Relaxed structures from a DFT study of a Si vacancy near the interface of pseudomorphic Si0.75Ge0.25 on Si(001)

They can include metastable forms and reference structures, such as a clean host or a free molecule. Learned potentials proposed many of the starting structures, and made any amorphous part.

A periodic cell (Ge30Si209), relaxed in r2SCAN:
239
Lattice="12.174 0 0 0 12.174 0 0 0 32.9198" pbc="T T T"
Si 7.91 0.604 0.685
Si 11.56 1.861 0.691
Si 3.036 3.04 0.708
Si 6.678 4.294 0.688
Ge 10.34 5.482 0.712
Si 1.828 6.692 0.706
Si 5.469 7.934 0.704
Ge 9.118 9.142 0.711
Ge 0.626 10.316 0.688
Si 4.267 11.572 0.712
Ge 0.011 0.033 2.09
Si 3.658 1.223 2.083
Ge 7.307 2.45 2.086
Si 10.965 3.64 2.108
Si 2.406 4.858 2.064
Si 6.104 6.116 2.058
Si 9.747 7.316 2.121
Si 1.228 8.488 2.11
Si 4.857 9.747 2.091
Si 8.469 10.985 2.091
Ge 4.249 5.504 3.447
Si 7.908 6.718 3.447
Si 1.862 0.618 3.474
Si 5.468 1.806 3.471
Si 9.158 3.038 3.485
Si 0.601 4.283 3.465
Si 11.577 7.903 3.481
Si 3.039 9.142 3.473
Si 6.669 10.361 3.474
Ge 10.304 11.577 3.503
Si 7.291 8.521 4.808
Si 10.97 9.718 4.838
Si 2.466 10.981 4.835
Si 6.09 0.015 4.857
Si 9.719 1.254 4.906
Ge 1.21 2.443 4.878
Ge 4.869 3.634 4.893
Ge 8.528 4.886 4.869
Si 0.001 6.085 4.865
Si 3.611 7.325 4.854
Si 7.889 0.656 6.249
Si 1.819 6.689 6.239
Ge 5.476 7.885 6.23
Ge 9.132 9.092 6.219
Ge 0.618 10.375 6.234
Si 4.261 11.62 6.218
Si 11.535 1.836 6.284
Si 3.028 3.056 6.301
Si 6.705 4.262 6.288
Si 10.381 5.474 6.268
Si 3.655 1.23 7.639
Si 2.422 4.885 7.645
Si 9.722 7.261 7.637
Si 1.206 8.507 7.597
Ge 4.881 9.791 7.623
Ge 8.538 10.987 7.637
Si -0.001 0.036 7.656
Si 7.311 2.457 7.659
Si 10.961 3.66 7.66
Si 6.071 6.054 7.663
Si 1.831 0.634 9.01
Si 5.474 1.86 9.007
Si 9.142 3.055 9.04
Si 0.611 4.275 9.032
Si 4.242 5.442 9.03
Si 7.906 6.662 9.001
Ge 11.555 7.928 9.022
Ge 3.001 9.15 9.02
Si 6.71 10.363 9.03
Si 10.379 11.586 9.044
Ge 6.112 0.033 10.408
Si 9.741 1.22 10.399
Si 1.249 2.453 10.387
Si 4.844 3.63 10.425
Si 8.508 4.881 10.402
Si 0.027 6.094 10.412
Ge 3.646 7.28 10.439
Ge 7.322 8.514 10.41
Si 10.96 9.775 10.435
Si 2.369 10.991 10.398
Si 7.954 0.637 11.812
Ge 11.598 1.8 11.788
Si 3.023 3.008 11.825
Si 6.685 4.268 11.755
Ge 10.343 5.578 11.809
Si 1.797 6.686 11.835
Si 5.495 7.881 11.814
Si 9.151 9.18 11.813
Si 0.607 10.351 11.808
Ge 4.208 11.58 11.792
Si 7.294 2.465 13.126
Ge 10.952 3.68 13.192
Si 2.448 4.859 13.166
Si 6.119 6.072 13.16
Si 1.238 8.545 13.185
Ge 4.88 9.721 13.203
Si 8.533 10.982 13.183
Si 0.005 12.131 13.222
Si 3.553 1.167 13.251
Si 9.761 7.435 13.254
Ge 5.458 1.815 14.534
Si 9.056 3.122 14.521
Si 0.643 4.269 14.538
Si 4.294 5.451 14.514
Si 7.923 6.739 14.54
Si 3.037 9.087 14.595
Si 6.73 10.367 14.555
Si 10.339 11.592 14.576
Si 1.775 0.419 14.696
Ge 11.609 8.144 14.715
Ge 9.654 1.285 15.884
Ge 1.199 2.397 15.928
Si 4.87 3.667 15.921
Si 8.51 4.921 15.91
Ge 0.043 6.113 15.941
Si 3.714 7.255 15.887
Si 7.342 8.555 15.905
Si 6.059 12.142 15.919
Si 11.064 10.088 16.238
Si 2.337 10.692 16.16
Si 7.847 0.603 17.3
Si 11.497 1.824 17.292
Si 3.062 3.041 17.284
Si 6.694 4.281 17.269
Si 10.336 5.489 17.28
Si 1.916 6.713 17.292
Si 5.516 7.925 17.263
Si 9.147 9.194 17.294
Si 4.239 11.51 17.282
Si 11.995 11.952 18.333
Si 1.371 8.726 18.368
Si 3.621 1.179 18.613
Si 7.267 2.445 18.633
Si 10.927 3.663 18.644
Si 2.46 4.865 18.645
Si 6.11 6.104 18.631
Si 9.771 7.348 18.616
Si 4.907 9.729 18.653
Si 8.462 10.965 18.669
Si 1.702 0.477 19.797
Si 11.676 8.036 19.818
Si 5.441 1.816 19.988
Si 9.101 3.051 19.992
Si 0.605 4.267 19.968
Si 4.284 5.48 19.994
Si 7.941 6.721 19.984
Si 3.056 9.13 19.953
Si 6.681 10.348 20.035
Si 10.322 11.57 19.95
Si 1.174 2.357 21.238
Si 9.73 1.223 21.329
Si 4.863 3.645 21.348
Si 8.518 4.888 21.344
Si 0.033 6.163 21.254
Si 3.653 7.306 21.332
Si 10.972 9.747 21.293
Si 2.412 10.957 21.291
Si 6.067 0.009 21.362
Si 7.314 8.521 21.364
Si 3.002 3.005 22.643
Si 10.375 5.524 22.649
Si 7.91 0.609 22.7
Si 11.561 1.825 22.678
Si 6.692 4.265 22.706
Si 1.823 6.707 22.682
Si 5.474 7.919 22.703
Si 9.157 9.133 22.688
Si 0.604 10.354 22.679
Si 4.225 11.576 22.686
Si 10.97 3.679 24.021
Si 2.411 4.85 24.019
Si 12.17 0.004 24.05
Si 3.633 1.223 24.053
Si 7.308 2.439 24.061
Si 6.077 6.089 24.063
Si 9.748 7.31 24.054
Si 1.212 8.531 24.051
Si 4.853 9.75 24.05
Si 8.53 10.957 24.054
Si 1.815 0.616 25.422
Si 5.47 1.83 25.411
Si 9.143 3.061 25.402
Si 0.604 4.268 25.413
Si 4.239 5.466 25.399
Si 7.914 6.7 25.414
Si 11.566 7.921 25.423
Si 3.034 9.136 25.418
Si 6.69 10.353 25.408
Si 10.349 11.574 25.422
Si 6.082 0.005 26.776
Si 9.743 1.235 26.779
Si 1.21 2.445 26.784
Si 4.861 3.654 26.777
Si 8.521 4.874 26.779
Si 12.172 6.093 26.785
Si 3.64 7.299 26.768
Si 7.301 8.527 26.775
Si 10.955 9.747 26.786
Si 2.429 10.964 26.784
Si 7.908 0.621 28.138
Si 3.04 3.05 28.147
Si 6.689 4.263 28.141
Si 10.343 5.481 28.147
Si 1.823 6.702 28.148
Si 5.471 7.909 28.131
Si 9.124 9.14 28.146
Si 4.256 11.572 28.146
Si 11.563 1.838 28.154
Si 0.607 10.356 28.15
Si 0.001 0.009 29.514
Si 3.649 1.226 29.515
Si 7.295 2.439 29.512
Si 10.952 3.662 29.523
Si 2.434 4.878 29.513
Si 6.076 6.089 29.506
Si 9.73 7.309 29.507
Si 1.218 8.53 29.514
Si 4.868 9.736 29.498
Si 8.518 10.97 29.509
Si 1.825 0.616 30.883
Si 5.471 1.834 30.887
Si 9.119 3.046 30.88
Si 0.613 4.272 30.881
Si 4.255 5.486 30.885
Si 7.899 6.703 30.869
Si 11.56 7.915 30.866
Si 3.052 9.132 30.876
Si 6.688 10.355 30.869
Si 10.347 11.58 30.873
Si 6.083 0.002 32.248
Si 1.217 2.444 32.249
Si 8.491 4.874 32.23
Si 0.016 6.104 32.24
Si 7.273 8.523 32.232
Si 10.95 9.743 32.214
Si 2.471 10.967 32.233
Si 9.738 1.225 32.252
Si 4.855 3.66 32.256
Si 3.649 7.311 32.259

A periodic cell (Ge30Si209), relaxed in r2SCAN:
239
Lattice="12.174 0 0 0 12.174 0 0 0 32.9198" pbc="T T T"
Si 7.921 0.601 0.684
Si 11.567 1.856 0.69
Si 3.043 3.034 0.711
Si 6.688 4.289 0.687
Ge 10.349 5.477 0.71
Si 1.834 6.687 0.707
Si 5.477 7.927 0.703
Ge 9.127 9.137 0.704
Ge 0.632 10.312 0.688
Si 4.275 11.567 0.713
Ge 0.016 0.027 2.09
Si 3.664 1.217 2.085
Ge 7.316 2.445 2.085
Si 10.972 3.635 2.107
Si 2.412 4.853 2.066
Si 6.113 6.111 2.058
Si 9.756 7.313 2.118
Si 1.234 8.483 2.11
Si 4.863 9.74 2.09
Si 8.478 10.979 2.087
Ge 4.255 5.499 3.446
Si 7.918 6.714 3.445
Si 1.867 0.612 3.474
Si 5.476 1.8 3.469
Si 9.167 3.032 3.484
Si 0.607 4.277 3.467
Si 11.585 7.897 3.483
Si 3.045 9.138 3.473
Si 6.677 10.355 3.468
Ge 10.31 11.569 3.504
Si 7.302 8.52 4.805
Si 10.976 9.711 4.843
Si 2.47 10.976 4.836
Si 6.094 0.006 4.852
Si 9.725 1.246 4.905
Ge 1.213 2.437 4.881
Ge 4.875 3.629 4.888
Ge 8.538 4.881 4.865
Si 0.007 6.079 4.868
Si 3.617 7.321 4.853
Si 7.893 0.643 6.242
Si 1.826 6.685 6.239
Ge 5.486 7.885 6.221
Ge 9.14 9.084 6.226
Ge 0.623 10.371 6.239
Si 4.267 11.617 6.216
Si 11.538 1.829 6.287
Si 3.035 3.051 6.298
Si 6.713 4.254 6.28
Si 10.386 5.467 6.27
Si 3.662 1.228 7.638
Si 7.309 2.441 7.645
Si 2.432 4.879 7.641
Si 6.085 6.054 7.647
Si 9.724 7.248 7.645
Si 1.212 8.502 7.602
Ge 4.889 9.787 7.618
Ge 8.546 10.982 7.641
Si 0.004 0.032 7.664
Si 10.961 3.653 7.663
Si 1.839 0.634 9.013
Si 5.48 1.855 9.006
Si 9.13 3.033 9.03
Si 0.619 4.269 9.026
Si 4.264 5.446 9.011
Si 7.906 6.645 9.008
Ge 11.559 7.92 9.027
Ge 3.011 9.146 9.019
Si 6.717 10.355 9.026
Si 10.384 11.585 9.058
Ge 6.122 0.026 10.403
Si 9.745 1.224 10.415
Si 1.262 2.457 10.389
Si 4.866 3.647 10.41
Si 8.483 4.838 10.4
Si 0.03 6.081 10.411
Ge 3.662 7.271 10.429
Ge 7.319 8.503 10.408
Si 10.958 9.766 10.441
Si 2.384 10.988 10.396
Si 7.954 0.627 11.82
Ge 11.612 1.815 11.797
Si 3.049 3.057 11.798
Si 6.675 4.246 11.801
Ge 10.326 5.513 11.768
Si 1.815 6.68 11.819
Si 5.498 7.874 11.822
Si 9.142 9.162 11.814
Si 0.616 10.347 11.798
Ge 4.225 11.577 11.79
Si 3.614 1.234 13.183
Si 7.305 2.432 13.178
Ge 10.983 3.69 13.232
Si 2.455 4.877 13.185
Si 6.088 6.066 13.197
Si 9.708 7.34 13.178
Si 1.251 8.53 13.157
Ge 4.876 9.71 13.214
Si 8.527 10.971 13.192
Si 0.025 12.136 13.202
Si 9.097 3.075 14.548
Ge 11.571 7.955 14.548
Si 10.36 11.558 14.547
Si 1.842 0.571 14.568
Ge 5.46 1.777 14.601
Si 0.675 4.317 14.601
Si 4.259 5.484 14.578
Si 7.909 6.702 14.555
Si 3.024 9.107 14.598
Si 6.722 10.35 14.59
Ge 9.698 1.224 15.918
Ge 1.233 2.432 15.942
Si 4.879 3.669 15.947
Si 8.542 4.89 15.917
Si 7.318 8.522 15.934
Ge 0.086 6.162 16.045
Si 3.666 7.309 15.975
Si 10.954 9.774 15.954
Si 2.435 10.932 15.967
Si 6.033 12.07 16.034
Si 7.869 0.573 17.323
Si 11.529 1.865 17.307
Si 3.08 3.055 17.325
Si 6.735 4.241 17.274
Si 10.349 5.493 17.313
Si 5.508 7.893 17.319
Si 9.136 9.132 17.289
Si 0.596 10.384 17.331
Si 1.925 6.875 17.502
Si 4.206 11.393 17.459
Si 12.124 0.048 18.639
Si 6.148 6.05 18.63
Si 3.642 1.183 18.666
Si 7.304 2.422 18.654
Si 10.953 3.677 18.67
Si 2.475 4.903 18.683
Si 9.767 7.328 18.651
Si 8.5 10.93 18.658
Si 1.327 8.806 18.932
Si 4.784 9.472 18.914
Si 1.784 0.601 19.995
Si 5.475 1.811 20.008
Si 9.128 3.041 20.013
Si 0.625 4.28 20.007
Si 4.328 5.492 20.007
Si 7.947 6.702 20.014
Si 11.585 7.964 20.022
Si 6.689 10.295 20.03
Si 10.322 11.561 20.015
Si 3.819 7.516 21.09
Si 2.281 10.745 21.08
Si 9.717 1.212 21.369
Si 1.207 2.439 21.362
Si 4.894 3.648 21.367
Si 8.55 4.875 21.367
Si 0.041 6.127 21.351
Si 7.353 8.512 21.398
Si 10.917 9.746 21.393
Si 6.061 12.137 21.352
Si 1.946 6.828 22.547
Si 4.151 11.438 22.543
Si 7.887 0.591 22.72
Si 11.553 1.832 22.716
Si 3.048 3.046 22.698
Si 6.72 4.256 22.722
Si 10.385 5.494 22.715
Si 5.499 7.91 22.688
Si 0.599 10.355 22.682
Si 9.136 9.131 22.766
Si 3.62 1.143 23.977
Si 2.476 4.948 23.979
Si 1.242 8.532 24.027
Si 4.856 9.736 24.027
Si 0.003 0.007 24.06
Si 7.308 2.422 24.077
Si 10.967 3.665 24.075
Si 6.095 6.083 24.063
Si 9.761 7.299 24.092
Si 8.514 10.961 24.096
Si 1.831 0.608 25.411
Si 5.45 1.783 25.377
Si 9.137 3.043 25.434
Si 0.647 4.307 25.379
Si 4.265 5.484 25.412
Si 7.92 6.696 25.431
Si 11.601 7.913 25.419
Si 3.049 9.135 25.413
Si 6.671 10.351 25.42
Si 10.356 11.567 25.433
Si 4.856 3.628 26.75
Si 6.078 -0.001 26.786
Si 9.752 1.221 26.797
Si 1.241 2.463 26.753
Si 8.519 4.866 26.793
Si 0.017 6.091 26.787
Si 3.656 7.309 26.779
Si 7.3 8.525 26.782
Si 10.975 9.738 26.784
Si 2.441 10.96 26.782
Si 7.912 0.61 28.145
Si 11.589 1.847 28.136
Si 3.051 3.047 28.145
Si 6.682 4.243 28.132
Si 10.354 5.477 28.145
Si 5.48 7.909 28.146
Si 9.136 9.134 28.14
Si 1.839 6.702 28.153
Si 0.621 10.354 28.15
Si 4.259 11.568 28.156
Si 0.018 0.015 29.504
Si 3.655 1.224 29.518
Si 7.3 2.431 29.513
Si 10.966 3.658 29.518
Si 2.445 4.874 29.513
Si 6.077 6.074 29.502
Si 9.738 7.304 29.504
Si 1.228 8.528 29.516
Si 4.876 9.736 29.509
Si 8.527 10.961 29.51
Si 1.834 0.614 30.886
Si 5.478 1.828 30.89
Si 9.13 3.042 30.874
Si 0.623 4.268 30.88
Si 4.262 5.479 30.889
Si 7.905 6.691 30.862
Si 11.567 7.912 30.864
Si 3.059 9.128 30.882
Si 6.698 10.35 30.874
Si 10.36 11.582 30.864
Si 9.747 1.221 32.248
Si 8.502 4.867 32.227
Si 0.024 6.101 32.238
Si 7.28 8.512 32.229
Si 10.959 9.742 32.208
Si 2.478 10.963 32.236
Si 1.224 2.441 32.251
Si 4.863 3.654 32.259
Si 3.655 7.305 32.261
Si 6.092 12.171 32.251

A periodic cell (Ge30Si209, charge +1, net moment 1 μB), relaxed in r2SCAN:
239
Lattice="12.174 0 0 0 12.174 0 0 0 32.9198" pbc="T T T"
Si 7.912 0.606 0.685
Si 11.561 1.861 0.691
Si 3.036 3.04 0.709
Si 6.678 4.294 0.688
Ge 10.342 5.483 0.712
Si 1.828 6.692 0.707
Si 5.468 7.934 0.704
Ge 9.12 9.143 0.711
Ge 0.626 10.317 0.689
Si 4.267 11.573 0.713
Ge 0.014 0.035 2.087
Si 3.66 1.225 2.08
Ge 7.31 2.452 2.081
Si 10.97 3.642 2.104
Si 2.408 4.859 2.061
Si 6.106 6.117 2.054
Si 9.751 7.318 2.117
Si 1.231 8.49 2.106
Si 4.858 9.748 2.087
Si 8.474 10.987 2.086
Ge 4.252 5.506 3.438
Si 7.913 6.719 3.436
Si 1.866 0.619 3.468
Si 5.472 1.807 3.461
Si 9.164 3.039 3.475
Si 0.606 4.283 3.459
Si 11.583 7.903 3.474
Si 3.042 9.145 3.466
Si 6.674 10.364 3.461
Ge 10.309 11.577 3.495
Si 6.094 0.015 4.842
Si 3.617 7.329 4.841
Si 7.3 8.527 4.79
Si 10.978 9.72 4.827
Si 2.471 10.984 4.826
Si 9.726 1.254 4.892
Ge 1.216 2.445 4.87
Ge 4.875 3.637 4.877
Ge 8.537 4.888 4.852
Si 0.009 6.087 4.855
Si 7.895 0.654 6.226
Si 10.388 5.474 6.25
Si 1.828 6.692 6.225
Ge 5.487 7.894 6.205
Ge 9.141 9.09 6.2
Ge 0.625 10.377 6.223
Si 4.269 11.625 6.203
Si 11.54 1.836 6.27
Si 3.039 3.059 6.285
Si 6.714 4.264 6.263
Si 0.007 0.038 7.641
Si 3.668 1.235 7.624
Si 7.315 2.456 7.626
Si 10.965 3.662 7.639
Si 2.436 4.888 7.625
Si 6.089 6.066 7.626
Si 9.731 7.26 7.616
Si 1.216 8.509 7.582
Ge 4.89 9.795 7.601
Ge 8.548 10.986 7.611
Si 1.843 0.64 8.989
Si 5.492 1.865 8.987
Si 9.136 3.049 9.006
Si 0.62 4.276 9.002
Si 4.272 5.456 8.988
Si 7.918 6.66 8.977
Ge 11.563 7.926 9
Ge 3.015 9.152 8.999
Si 6.724 10.365 9.001
Si 10.383 11.587 9.021
Ge 6.138 0.032 10.382
Si 9.74 1.224 10.368
Si 1.263 2.464 10.359
Si 4.88 3.659 10.382
Si 8.5 4.867 10.37
Si 0.036 6.089 10.383
Ge 3.669 7.279 10.408
Ge 7.326 8.514 10.376
Si 10.964 9.774 10.406
Si 2.389 10.996 10.37
Ge 11.597 1.812 11.74
Si 7.974 0.635 11.803
Si 3.056 3.068 11.755
Si 6.698 4.27 11.759
Ge 10.343 5.534 11.754
Si 1.818 6.678 11.792
Si 5.513 7.882 11.791
Si 9.155 9.175 11.785
Si 0.617 10.354 11.764
Ge 4.235 11.59 11.757
Si 3.623 1.25 13.138
Si 7.327 2.462 13.129
Si 1.255 8.536 13.116
Ge 10.963 3.669 13.178
Si 2.456 4.872 13.152
Si 6.105 6.078 13.163
Si 9.713 7.372 13.165
Ge 4.896 9.726 13.17
Si 8.552 10.968 13.176
Si 0.021 12.15 13.154
Si 1.836 0.576 14.508
Ge 5.475 1.84 14.522
Si 9.098 3.081 14.535
Si 0.653 4.258 14.523
Si 4.267 5.494 14.531
Si 7.922 6.716 14.538
Si 3.029 9.127 14.542
Ge 11.601 7.987 14.552
Si 6.74 10.371 14.555
Si 10.404 11.56 14.555
Ge 9.709 1.224 15.906
Ge 1.226 2.408 15.913
Si 4.868 3.692 15.915
Si 8.515 4.89 15.908
Ge 0.024 6.074 15.926
Si 3.667 7.324 15.9
Si 7.342 8.544 15.901
Si 2.388 10.936 15.874
Si 6.059 12.158 15.915
Si 11.031 9.809 16.002
Si 7.865 0.589 17.296
Si 11.579 1.724 17.301
Si 3.056 3.09 17.286
Si 6.691 4.28 17.274
Si 10.338 5.435 17.288
Si 1.835 6.804 17.291
Si 5.496 7.941 17.265
Si 9.178 9.14 17.298
Si 4.198 11.564 17.251
Si 3.634 1.23 18.624
Si 7.282 2.438 18.631
Si 10.954 3.592 18.647
Si 2.417 4.924 18.647
Si 6.077 6.106 18.631
Si 9.73 7.279 18.643
Si 1.136 8.644 18.63
Si 4.845 9.758 18.622
Si 12.165 11.991 18.604
Si 8.494 10.945 18.654
Si 1.801 0.565 19.949
Si 5.458 1.829 19.995
Si 9.112 3.029 19.997
Si 0.594 4.263 19.986
Si 4.249 5.5 19.996
Si 7.896 6.699 20.001
Si 11.538 7.934 19.994
Si 3.004 9.179 19.971
Si 6.664 10.347 20.003
Si 10.334 11.538 19.999
Si 1.192 2.415 21.327
Si 3.615 7.322 21.341
Si 6.071 0.006 21.359
Si 9.729 1.212 21.358
Si 4.851 3.659 21.351
Si 8.506 4.867 21.353
Si 12.166 6.089 21.352
Si 7.282 8.524 21.362
Si 10.924 9.733 21.384
Si 2.427 10.973 21.372
Si 7.902 0.603 22.718
Si 11.553 1.825 22.711
Si 3.023 3.034 22.697
Si 6.679 4.262 22.713
Si 10.329 5.487 22.71
Si 1.807 6.705 22.715
Si 5.448 7.926 22.71
Si 9.1 9.129 22.737
Si 0.592 10.352 22.72
Si 4.254 11.576 22.729
Si 12.161 0.005 24.083
Si 3.638 1.227 24.081
Si 7.293 2.437 24.075
Si 10.947 3.658 24.071
Si 2.415 4.865 24.064
Si 6.064 6.09 24.069
Si 9.72 7.303 24.086
Si 1.201 8.528 24.084
Si 4.856 9.745 24.084
Si 8.504 10.961 24.092
Si 1.813 0.617 25.442
Si 5.468 1.831 25.439
Si 9.119 3.048 25.434
Si 0.595 4.267 25.436
Si 4.243 5.475 25.429
Si 7.891 6.696 25.439
Si 11.549 7.917 25.443
Si 3.029 9.136 25.441
Si 6.68 10.351 25.449
Si 10.335 11.572 25.445
Si 6.072 0.006 26.805
Si 9.729 1.227 26.805
Si 1.207 2.444 26.803
Si 4.859 3.657 26.799
Si 8.505 4.87 26.8
Si 12.162 6.092 26.803
Si 3.639 7.305 26.794
Si 7.294 8.524 26.803
Si 10.946 9.745 26.805
Si 2.425 10.965 26.802
Si 7.9 0.616 28.163
Si 11.557 1.837 28.167
Si 3.036 3.051 28.163
Si 6.682 4.262 28.165
Si 10.333 5.48 28.161
Si 1.817 6.702 28.161
Si 5.467 7.911 28.156
Si 9.12 9.136 28.165
Si 0.601 10.355 28.163
Si 4.248 11.573 28.167
Si 12.171 0.009 29.523
Si 3.644 1.228 29.529
Si 7.291 2.438 29.529
Si 10.948 3.661 29.532
Si 2.43 4.879 29.523
Si 6.072 6.09 29.523
Si 9.727 7.307 29.521
Si 1.215 8.531 29.523
Si 4.864 9.739 29.516
Si 8.514 10.966 29.526
Si 1.821 0.617 30.891
Si 5.467 1.833 30.898
Si 9.118 3.046 30.889
Si 0.609 4.272 30.887
Si 4.25 5.486 30.895
Si 7.897 6.703 30.88
Si 11.559 7.914 30.874
Si 3.047 9.132 30.885
Si 6.685 10.355 30.882
Si 10.345 11.58 30.881
Si 8.492 4.874 32.236
Si 0.016 6.105 32.243
Si 7.273 8.523 32.239
Si 10.95 9.743 32.218
Si 2.469 10.968 32.238
Si 6.082 0.003 32.255
Si 9.739 1.226 32.256
Si 1.216 2.446 32.252
Si 4.854 3.661 32.261
Si 3.647 7.312 32.264

A periodic cell (Ge30Si209, charge +1, net moment 1 μB), relaxed in r2SCAN:
239
Lattice="12.174 0 0 0 12.174 0 0 0 32.9198" pbc="T T T"
Si 7.921 0.606 0.691
Si 11.568 1.86 0.696
Si 3.042 3.039 0.715
Si 6.687 4.293 0.695
Ge 10.349 5.481 0.718
Si 1.835 6.691 0.713
Si 5.476 7.932 0.711
Ge 9.129 9.142 0.715
Ge 0.634 10.316 0.694
Si 4.275 11.572 0.719
Ge 0.018 0.031 2.093
Si 3.664 1.222 2.086
Ge 7.316 2.449 2.089
Si 10.974 3.639 2.111
Si 2.412 4.856 2.068
Si 6.112 6.115 2.062
Si 9.757 7.316 2.123
Si 1.236 8.487 2.113
Si 4.863 9.745 2.093
Si 8.479 10.984 2.092
Ge 4.256 5.5 3.446
Si 7.919 6.714 3.445
Si 1.87 0.612 3.474
Si 5.476 1.801 3.468
Si 9.169 3.032 3.483
Si 0.61 4.277 3.468
Si 11.587 7.897 3.483
Si 3.047 9.138 3.473
Si 6.678 10.356 3.468
Ge 10.313 11.57 3.503
Si 6.096 0.005 4.848
Si 7.302 8.52 4.801
Si 10.979 9.711 4.838
Si 2.472 10.975 4.834
Si 9.728 1.246 4.901
Ge 1.217 2.436 4.877
Ge 4.876 3.629 4.885
Ge 8.539 4.88 4.861
Si 0.01 6.079 4.865
Si 3.618 7.321 4.85
Si 7.896 0.639 6.233
Si 1.829 6.681 6.235
Ge 5.488 7.882 6.215
Ge 9.142 9.079 6.215
Ge 0.626 10.366 6.233
Si 4.269 11.614 6.21
Si 11.543 1.824 6.28
Si 3.039 3.048 6.293
Si 6.715 4.252 6.273
Si 10.389 5.463 6.262
Si 3.665 1.222 7.631
Si 7.312 2.438 7.633
Si 2.435 4.875 7.635
Si 6.087 6.051 7.637
Si 9.727 7.245 7.632
Si 1.214 8.497 7.594
Ge 4.89 9.783 7.609
Ge 8.547 10.976 7.626
Si 0.006 0.026 7.653
Si 10.965 3.648 7.65
Si 1.842 0.624 9
Si 5.487 1.848 8.994
Si 9.135 3.025 9.012
Si 0.621 4.261 9.014
Si 4.269 5.439 9
Si 7.911 6.64 8.993
Ge 11.561 7.91 9.013
Ge 3.014 9.139 9.009
Si 6.72 10.349 9.012
Si 10.384 11.572 9.038
Ge 6.128 0.018 10.39
Si 9.742 1.209 10.389
Si 1.263 2.446 10.372
Si 4.874 3.638 10.395
Si 8.491 4.832 10.376
Si 0.031 6.072 10.396
Ge 3.666 7.263 10.416
Ge 7.321 8.498 10.389
Si 10.959 9.756 10.423
Si 2.386 10.98 10.383
Si 7.961 0.616 11.808
Ge 11.605 1.792 11.764
Si 3.055 3.043 11.773
Si 6.692 4.237 11.776
Ge 10.329 5.502 11.752
Si 1.817 6.665 11.801
Si 5.506 7.863 11.804
Si 9.144 9.153 11.796
Si 0.615 10.335 11.778
Ge 4.231 11.568 11.771
Si 1.25 8.517 13.132
Si 3.62 1.226 13.161
Si 7.32 2.428 13.158
Ge 10.968 3.658 13.196
Si 2.457 4.856 13.157
Si 6.104 6.051 13.168
Si 9.702 7.331 13.158
Ge 4.885 9.701 13.19
Si 8.537 10.957 13.179
Si 0.02 12.125 13.177
Si 1.837 0.563 14.531
Si 9.102 3.061 14.548
Si 0.668 4.256 14.545
Si 4.276 5.456 14.533
Si 7.91 6.692 14.546
Ge 11.569 7.943 14.524
Si 10.368 11.546 14.542
Ge 5.47 1.788 14.565
Si 3.029 9.093 14.563
Si 6.728 10.343 14.572
Ge 9.715 1.209 15.922
Ge 1.234 2.405 15.928
Si 4.882 3.661 15.931
Si 8.53 4.879 15.914
Si 3.679 7.277 15.905
Si 7.316 8.516 15.923
Si 10.958 9.752 15.948
Si 2.44 10.928 15.914
Ge 0.032 6.084 15.95
Si 6.062 12.096 15.983
Si 7.871 0.577 17.319
Si 11.553 1.824 17.318
Si 3.085 3.028 17.303
Si 6.719 4.251 17.277
Si 10.345 5.465 17.308
Si 1.914 6.706 17.341
Si 5.481 7.894 17.296
Si 9.134 9.125 17.295
Si 0.64 10.357 17.314
Si 4.213 11.464 17.368
Si 6.13 6.071 18.633
Si 9.775 7.312 18.645
Si 3.654 1.188 18.658
Si 7.303 2.429 18.652
Si 10.957 3.649 18.669
Si 2.466 4.847 18.664
Si 1.27 8.533 18.665
Si 8.479 10.928 18.66
Si 12.154 12.172 18.663
Si 4.765 9.593 18.759
Si 1.813 0.611 20.013
Si 5.475 1.828 20.011
Si 9.126 3.04 20.016
Si 0.619 4.27 20.01
Si 4.294 5.501 19.996
Si 7.941 6.707 20.013
Si 11.617 7.936 20.027
Si 6.633 10.314 20.031
Si 10.318 11.555 20.017
Si 3.692 7.414 21.213
Si 2.407 10.957 21.347
Si 6.079 -0.001 21.37
Si 9.733 1.217 21.373
Si 1.214 2.445 21.373
Si 4.879 3.662 21.373
Si 8.534 4.876 21.369
Si 0.017 6.098 21.368
Si 7.326 8.525 21.381
Si 10.958 9.75 21.378
Si 1.871 6.785 22.64
Si 7.907 0.61 22.73
Si 11.562 1.835 22.727
Si 3.045 3.064 22.718
Si 6.703 4.274 22.725
Si 10.359 5.491 22.728
Si 5.465 7.952 22.687
Si 9.142 9.14 22.742
Si 0.61 10.365 22.726
Si 4.241 11.56 22.701
Si 2.459 4.926 24.037
Si -0.001 0.019 24.092
Si 3.645 1.226 24.073
Si 7.306 2.442 24.086
Si 10.961 3.666 24.086
Si 6.072 6.105 24.062
Si 9.748 7.312 24.091
Si 1.228 8.542 24.074
Si 4.866 9.756 24.078
Si 8.524 10.967 24.095
Si 1.828 0.627 25.444
Si 5.476 1.834 25.437
Si 9.133 3.056 25.446
Si 0.625 4.303 25.415
Si 4.261 5.502 25.434
Si 7.906 6.716 25.432
Si 11.577 7.925 25.443
Si 3.046 9.149 25.443
Si 6.693 10.359 25.446
Si 10.349 11.58 25.454
Si 6.086 0.013 26.806
Si 9.742 1.235 26.813
Si 1.23 2.469 26.789
Si 4.867 3.665 26.794
Si 8.512 4.883 26.798
Si 0.006 6.102 26.806
Si 3.654 7.322 26.803
Si 7.306 8.534 26.805
Si 10.965 9.752 26.806
Si 2.439 10.975 26.806
Si 7.912 0.622 28.168
Si 11.576 1.854 28.16
Si 3.049 3.062 28.164
Si 6.691 4.27 28.163
Si 10.345 5.49 28.159
Si 1.832 6.711 28.167
Si 5.481 7.922 28.164
Si 9.135 9.143 28.165
Si 0.616 10.363 28.167
Si 4.262 11.58 28.171
Si 0.012 0.021 29.521
Si 3.656 1.235 29.531
Si 7.3 2.445 29.531
Si 10.957 3.669 29.532
Si 2.441 4.886 29.529
Si 6.081 6.094 29.527
Si 9.738 7.312 29.523
Si 1.226 8.538 29.529
Si 4.877 9.747 29.524
Si 8.525 10.971 29.529
Si 1.833 0.622 30.894
Si 5.478 1.838 30.903
Si 9.128 3.05 30.89
Si 0.618 4.276 30.89
Si 4.26 5.489 30.901
Si 7.907 6.704 30.883
Si 11.568 7.918 30.878
Si 3.059 9.136 30.891
Si 6.697 10.359 30.889
Si 10.358 11.587 30.881
Si 8.5 4.875 32.241
Si 0.023 6.107 32.248
Si 7.281 8.523 32.244
Si 10.959 9.747 32.22
Si 2.477 10.971 32.243
Si 6.091 0.006 32.26
Si 9.746 1.228 32.26
Si 1.223 2.448 32.256
Si 4.861 3.663 32.268
Si 3.655 7.314 32.27
